Relaxed structures: amorphous Co44Fe36P20

A learned potential made each cell by melting and quenching, and DFT then relaxed it at 0 K.

A cell of the glass, with its volume free (Co44Fe36P20), relaxed in r2SCAN:
100
Lattice="10.4242 0 0 0 10.4242 0 0 0 10.4242" pbc="T T T"
Co 5.481 3.793 0.494
Co 6.371 6.525 0.52
Fe 1.486 6.404 0.61
Fe 8.047 0.82 0.701
Co 3.528 5.05 0.696
Fe 9.415 9.119 0.798
Fe 1.415 3.11 0.88
Co 0.329 0.817 1.226
Fe 9.245 6.509 1.171
Fe 2.747 0.749 1.366
P 7.281 4.899 1.515
Fe 5.323 1.249 1.84
P 3.699 3.008 1.763
Fe 7.24 9.089 1.78
Co 4.329 9.399 1.81
P 0.259 4.709 2.019
Fe 1.269 8.639 2.038
Co 3.268 7.1 2.074
P 5.481 7.595 2.199
Fe 9.54 2.537 2.31
Co 6.92 3.016 2.503
Co 5.197 5.21 2.539
Fe 2.452 4.823 2.827
P 7.382 0.795 2.881
P 9.26 8.04 2.882
Co 9.384 10.338 3.044
Co 7.37 6.765 3.106
Co 8.709 4.702 3.154
Co 0.489 6.517 3.168
P 1.502 0.109 3.335
Fe 1.858 2.435 3.264
Co 3.799 0.738 3.591
Co 3.117 8.923 3.838
Fe 4.378 3.04 3.872
Fe 5.88 9.505 3.899
Co 0.169 3.903 4.239
Fe 5.068 7.131 4.298
Co 6.044 1.514 4.447
Co 8.437 2.173 4.396
Fe 6.649 4.469 4.514
P 4.214 5.208 4.553
Fe 2.432 6.818 4.614
Fe 0.406 8.67 4.575
Co 8.237 8.651 4.741
Fe 0.455 1.277 4.903
Fe 9.263 6.258 5.028
P 9.002 0.173 5.187
Co 2.477 4.158 5.235
P 7.05 6.894 5.292
Co 2.804 1.785 5.556
P 8.838 3.861 5.73
P 0.935 5.631 5.686
Co 4.506 10.185 5.758
P 3.849 8.042 5.895
Fe 2.08 9.747 5.897
Co 7.14 0.324 6.256
Co 4.682 3.872 6.259
P 5.066 1.706 6.44
Co 6.181 8.54 6.438
Co 6.969 2.905 6.526
Fe 0.626 3.436 6.527
Co 0.71 7.578 6.68
Co 7.714 5.434 6.797
Fe 5.309 6.174 6.752
Co 9.236 1.755 6.856
Co 9.948 9.664 6.91
Co 2.917 6.094 7.079
Fe 8.628 7.658 7.112
Co 1.078 1.134 7.264
Co 2.735 2.975 7.591
Fe 3.35 0.658 7.808
Co 10.413 5.531 7.865
Fe 3.967 8.595 8.073
Fe 8.783 3.74 8.172
Fe 5.733 10.305 8.158
P 4.122 4.565 8.338
Co 1.555 9.372 8.253
Co 5.199 2.514 8.437
Fe 7.624 1.512 8.524
Co 6.384 7.297 8.499
Co 7.912 9.483 8.586
Co 6.291 4.776 8.68
P 1.844 7.125 8.701
Co 0.623 2.948 8.79
Co 10.054 7.882 9.046
Fe 9.857 0.377 9.062
Co 2.061 4.869 9.206
Co 8.332 5.909 9.195
Fe 4.182 6.59 9.471
Co 1.827 1.08 9.585
Fe 3.35 2.773 9.909
Fe 4.353 0.394 10.037
P 7.947 7.891 10.077
P 6.191 1.85 10.244
Fe 10.153 4.742 10.161
P 9.65 2.311 10.328
Fe 5.576 8.748 10.279
P 0.941 9.542 10.345
Co 7.835 3.478 10.358
Fe 2.972 8.607 10.39

A cell of the glass, with its volume free (Co44Fe36P20), relaxed in r2SCAN:
100
Lattice="10.4284 0 0 0 10.4284 0 0 0 10.4284" pbc="T T T"
Fe 3.97 0.861 0.159
Co 5.528 9.201 0.174
P 1.74 4.195 0.284
Co 6.487 6.78 0.307
Fe 0.27 6.037 0.389
Co 1.472 2.064 0.458
Co 7.147 0.395 0.96
Co 3.737 3.294 1.143
Fe 3.134 6.048 1.096
Fe 3.003 9.123 1.176
Co 0.693 8.284 1.335
P 0.828 0.211 1.406
Co 9.533 1.634 1.393
Co 8.433 5.385 1.39
Fe 8.836 7.736 1.357
Fe 5.742 4.495 1.567
Co -0.001 3.843 1.793
Co 7.705 3.039 1.902
Co 4.739 7.707 1.894
Co 5.474 1.927 2.02
P 5.03 10.247 2.028
Co 7.004 8.8 2.377
P 6.57 6.552 2.468
Fe 3.036 1.333 2.558
Co 2.219 4.325 2.638
Fe 9.322 10.01 2.586
Co 0.275 6.044 2.831
Fe 2.265 7.32 3.038
Co 4.439 5.786 3.222
Co 1.52 9.77 3.219
Fe 0.763 1.871 3.266
Co 7.409 0.734 3.391
P 9.014 4.586 3.385
Co 4.447 3.552 3.527
Co 8.38 6.795 3.625
Co 3.983 9.206 3.646
Co 10.308 8.19 3.714
P 6.441 2.618 3.949
Fe 6.813 4.847 3.968
Co 4.724 1.051 4.316
Fe 8.976 2.401 4.363
Co 5.986 7.519 4.415
Co 0.412 4.013 4.487
Fe 2.512 5.348 4.734
Fe 8.213 8.983 4.697
Fe 2.672 2.876 4.767
P 3.871 7.247 4.807
P 6.01 9.684 4.767
Fe 10.049 0.215 4.934
Fe 2.439 0.479 4.96
Fe 1.98 8.362 5.226
Co 0.375 6.48 5.382
Co 8.858 5.162 5.577
Co 5.016 5.483 5.812
Co 7.259 0.816 5.932
Co 4.998 2.743 5.855
P 7.072 6.364 5.943
Co 0.862 2.065 6.037
Fe 7.246 3.465 6.001
P 10.23 8.566 5.976
P 1.11 4.743 6.565
Fe 6.855 8.641 6.694
P 2.982 9.568 6.723
P 9.152 1.409 6.787
Fe 5.064 10.405 6.795
Co 3.136 4.053 6.938
Co 9.725 3.48 7.046
Co 4.234 7.806 6.956
Fe 3.197 1.574 7.058
Fe 8.825 7.229 7.268
Fe 0.946 10.415 7.259
Co 8.979 9.704 7.48
Co 1.265 7.93 7.654
Fe 8.049 4.92 7.831
P 4.019 5.835 7.837
P 5.46 1.874 7.91
Fe 5.625 4.119 7.859
Co 7.668 2.538 8.16
Co 10.369 5.655 8.237
Co 6.196 6.513 8.171
Fe 1.215 3.332 8.467
P 5.519 8.832 8.472
Fe 7.067 0.266 8.713
Fe 10.023 1.433 8.938
Fe 3.366 9.557 8.908
P 2.088 1.202 8.988
Co 2.28 5.618 9.115
Fe 3.553 3.007 9.204
Fe 7.622 8.424 9.323
Co 10.019 7.97 9.425
P 8.523 6.286 9.678
Fe 4.176 7.356 9.722
Co 1.171 9.856 9.826
Fe 9.615 3.841 9.909
Co 7.148 4.469 9.944
Co 4.749 5.03 9.92
P 1.867 7.698 9.881
Fe 5.826 2.555 10.126
P 8.091 2.014 10.228
Fe 9.213 10.024 10.381

A cell of the glass, with its volume free (Co44Fe36P20), relaxed in r2SCAN:
100
Lattice="10.4666 0 0 0 10.4666 0 0 0 10.4666" pbc="T T T"
Co 3.212 4.277 0.028
Co 9.783 6.233 0.026
Fe 7.559 7.069 0.062
Co 1.12 2.583 0.18
Fe 9.35 3.834 0.403
Co 7.689 9.682 0.523
Co 5.153 2.632 0.62
P 0.492 0.503 0.848
Fe 7.087 4.724 0.835
P 3.672 8.822 0.787
P 5.801 0.461 0.857
Co 1.257 7.12 0.971
Fe 2.752 0.682 1.123
Fe 7.483 1.893 1.28
Co 5.132 7.008 1.26
Co 1.013 4.64 1.42
P 4.872 4.783 1.503
P 6.795 8.264 1.861
Fe 9.189 7.829 1.955
Co 3.169 3.098 2.13
Co 9.908 2.243 2.16
Fe 2.89 5.712 2.229
Fe 1.431 9.34 2.192
Co 9.277 10.389 2.184
P 8.206 3.632 2.534
Co 9.492 5.44 2.483
Fe 4.927 1.405 2.767
Co 7.157 6.259 2.761
Co 3.347 7.971 2.79
Co 6.661 10.316 2.772
Co 5.977 3.622 3.039
P 1.317 2.43 3.211
Co 0.818 6.879 3.288
Co 2.707 0.818 3.478
Co 4.936 6.007 3.601
P 10.29 8.797 3.746
Co 1.363 4.47 3.791
Fe 7.843 1.697 3.913
Fe 6.415 8.284 4.099
Fe 0.213 0.589 4.241
Co 4.485 9.825 4.212
Fe 3.719 4.075 4.286
Co 7.956 4.537 4.444
Fe 8.763 7.119 4.421
Co 8.38 9.717 4.354
Co 2.624 6.334 4.608
Co 10.012 2.92 4.721
P 10.036 5.203 4.798
Fe 1.957 8.845 4.753
P 4.236 7.742 4.86
Fe 4.731 1.851 5.048
P 6.058 3.753 5.314
Fe 6.404 0.04 5.434
Co 2.068 2.387 5.415
Fe 6.641 6.348 5.445
P 2.996 0.329 5.571
Fe 8.966 0.818 5.988
Co 10.134 8.94 5.955
Fe 4.539 5.708 6.188
Co 0.423 6.732 6.154
Fe 1.937 4.766 6.259
Fe 7.844 8.503 6.424
Co 1.083 0.299 6.645
Fe 8.489 3.399 6.636
Co 8.59 5.868 6.617
Co 5.34 8.501 6.551
P 0.356 2.394 6.7
Co 4.042 3.503 6.681
Fe 2.673 7.294 6.788
Co 6.294 1.994 6.955
Co 6.395 4.57 7.369
Fe 3.451 1.308 7.525
P 5.307 0.006 7.656
P 10.341 5.588 7.997
Co 6.795 6.972 8.027
P 0.752 8.998 7.975
Fe 3.194 9.286 8.012
P 8.317 1.575 8.078
Co 9.295 10.092 8.076
Co 2.043 3.159 8.163
P 4.587 7.116 8.177
Co 3.268 5.266 8.266
Co 9.359 7.579 8.26
Fe 10.005 3.177 8.671
Co 4.887 3.132 8.768
Co 1.344 7.117 8.761
Fe 1.149 0.749 8.981
Fe 8.194 5.249 8.956
P 7.723 8.844 8.959
Fe 6.691 0.691 9.311
Fe 7.24 3.109 9.387
Co 1.129 4.881 9.603
Fe 5.513 5.326 9.577
Fe 5.557 8.569 9.671
Fe 4.22 0.144 9.803
P 3.154 2.144 9.836
Co 9.257 1.292 10.149
Co 1.851 9.163 10.098
Fe 3.244 6.805 10.16
Fe 9.944 8.95 10.315

A cell of the glass, with its volume free (Co44Fe36P20), relaxed in r2SCAN:
100
Lattice="10.4311 0 0 0 10.4311 0 0 0 10.4311" pbc="T T T"
Co 5.297 4.865 0.053
Co 2.076 2.301 0.294
Fe 2.587 4.929 0.339
P 8.379 1.018 0.401
Co 0.217 4.703 0.356
Fe 0.488 8.795 0.449
Co 5.599 2.48 0.504
Co 3.98 6.845 0.724
Fe 8.021 4.628 0.901
Co 6.365 0.23 1.028
Co 3.023 9.005 0.997
Co 9.319 6.821 1.078
Fe 8.462 9.235 1.103
P 1.58 0.305 1.158
Co 9.875 2.704 1.192
Fe 3.901 0.825 1.321
Fe 5.542 8.519 1.329
P 3.8 3.389 1.417
Co 1.505 6.772 1.49
Co 5.887 6.083 1.958
Co 10.045 0.382 2.157
Fe 7.843 1.702 2.417
Co 1.618 3.737 2.385
Fe 6.049 3.799 2.469
P 7.597 7.59 2.504
Co 10.023 5.035 2.674
Co 3.654 5.283 2.651
Co 1.208 9.105 2.798
P 5.83 1.244 2.939
P 8.401 3.67 2.97
P 10.371 7.291 2.976
Fe 3.238 7.753 3.04
Fe 1.874 1.497 3.103
Co 4.499 9.83 3.158
Co 7.039 9.647 3.283
Co 4.122 2.497 3.465
Co 7.644 5.637 3.533
Co 10.09 2.41 3.695
Fe 1.511 5.759 3.777
Fe 5.494 7.338 3.833
P 8.747 0.643 4.032
Co 9.437 8.981 3.962
P 2.501 9.846 4.32
Fe 5.184 4.864 4.491
Fe 7.063 2.922 4.769
Fe 2.653 3.834 4.764
Fe 0.415 0.245 4.966
Co 3.406 6.389 4.991
Co 9.731 6.571 5.027
Co 7.68 7.773 5.014
Co 5.294 0.744 5.097
Fe 9.391 4.163 5.135
Fe 1.339 7.895 5.107
P 5.978 9.088 5.163
Fe 2.671 1.275 5.587
P 0.822 2.654 5.671
Fe 3.885 8.954 5.697
Co 7.758 10.241 5.747
Co 7.36 5.64 5.829
Co 4.466 2.724 5.962
Fe 1.257 5.267 6.174
Fe 8.967 1.823 6.252
Fe 5.417 7.002 6.389
Fe 9.62 8.919 6.444
P 5.944 4.154 6.522
Co 6.646 1.679 6.917
Co 3.757 4.839 6.859
Fe 1.805 9.449 6.914
P 9.279 5.574 6.983
Fe 2.81 7.033 7.162
Co 7.858 3.815 7.443
Fe 6.006 9.58 7.422
Fe 4.184 0.83 7.462
Co 10.325 3.606 7.458
Fe 0.524 1.151 7.563
Co 0.372 7.16 7.558
Co 7.56 7.614 7.592
Fe 2.508 2.85 7.748
P 3.787 9.02 7.975
Fe 8.477 10.391 8.164
Co 5.184 3.245 8.431
Fe 6.362 5.628 8.378
Co 1.699 5.16 8.565
P 0.223 9.472 8.557
P 3.875 5.545 8.943
Co 8.771 2.231 9.016
Fe 5.132 7.566 9.122
Fe 6.466 1.12 9.162
Co 8.832 5.614 9.154
Co 9.118 8.094 9.34
Fe 2.29 10.406 9.31
P 0.503 2.983 9.424
Fe 2.423 7.707 9.431
P 3.927 1.765 9.541
P 7.094 3.634 9.551
Co 6.964 9.148 9.576
P 0.431 6.618 9.812
Co 4.683 9.992 9.753
Co 0.031 0.761 10.062
Co 7.135 6.928 10.415
